Relaxed point defects in IrSi (Pnma)

Each is one defect in a periodic cell, named by the atoms that it adds and removes. Nearby atoms may have rearranged, and its site needn't be the most stable one. Unless it was free, the lattice is the bulk crystal's, which may come from another functional.

Se in place of one Si atom (Ir32SeSi31), relaxed in r2SCAN:
64
Lattice="5.5415 -6.5006 6.2722 -5.5415 -6.5006 6.2722 -5.5415 -6.5006 -6.2722" pbc="T T T"
Si -4.521 -9.024 -2.772
Se -4.516 -5.685 -2.588
Ir -8.308 -10.575 -1.871
Ir -2.761 -10.636 -1.868
Ir -2.759 -7.465 -1.803
Ir -2.758 -3.906 -1.805
Ir -5.54 -10.613 -1.314
Ir -5.544 -7.522 -1.218
Si -1.794 -5.686 -0.465
Si -7.304 -12.185 -0.394
Si -1.728 -12.188 -0.354
Si -7.314 -8.981 -0.382
Si -1.749 -9.023 -0.375
Si -1.746 -2.349 -0.377
Si -3.778 -10.609 0.379
Si -3.769 -7.36 0.446
Ir -0.018 -5.687 1.247
Ir -5.543 -12.191 1.322
Ir -0.004 -12.186 1.323
Ir -5.531 -9.047 1.3
Ir 0.018 -9.026 1.287
Ir 0.018 -2.344 1.288
Ir -8.299 -12.186 1.837
Ir -2.781 -5.682 1.807
Ir -2.767 -12.191 1.888
Ir -2.768 -9.013 1.856
Si -1.02 -7.321 2.674
Si -1.017 -4.05 2.675
Si -6.541 -13.801 2.801
Si -1.051 -13.845 2.765
Si -6.539 -10.576 2.8
Si -1.053 -10.528 2.763
Si -4.536 -15.451 3.527
Si -4.536 -8.923 3.529
Si 1.02 -8.847 3.498
Si -4.531 -5.684 3.471
Si 0.997 -5.686 3.458
Si -4.537 -12.189 3.62
Ir -2.761 -13.839 4.449
Ir -2.762 -10.539 4.448
Ir -2.767 -7.29 4.401
Ir 2.782 -7.239 4.401
Ir -5.53 -17.103 4.959
Ir -5.537 -13.887 5.017
Ir -5.537 -10.489 5.017
Ir -0.003 -10.35 5.049
Ir -5.529 -7.267 4.958
Ir 0.001 -7.259 4.958
Si -1.748 -12.187 5.848
Si -1.776 -8.892 5.886
Si -3.771 -17.069 6.645
Si -3.771 -7.302 6.644
Si 1.763 -7.267 6.647
Si -3.765 -13.825 6.683
Si -3.766 -10.549 6.682
Si 1.775 -10.509 6.712
Ir 0.004 -12.177 7.492
Ir 0.009 -8.831 7.571
Ir -2.754 -15.472 8.119
Ir -2.766 -12.186 8.089
Ir -2.755 -8.901 8.119
Ir 2.774 -8.859 8.126
Si -0.987 -13.821 8.951
Si -0.992 -10.548 8.957
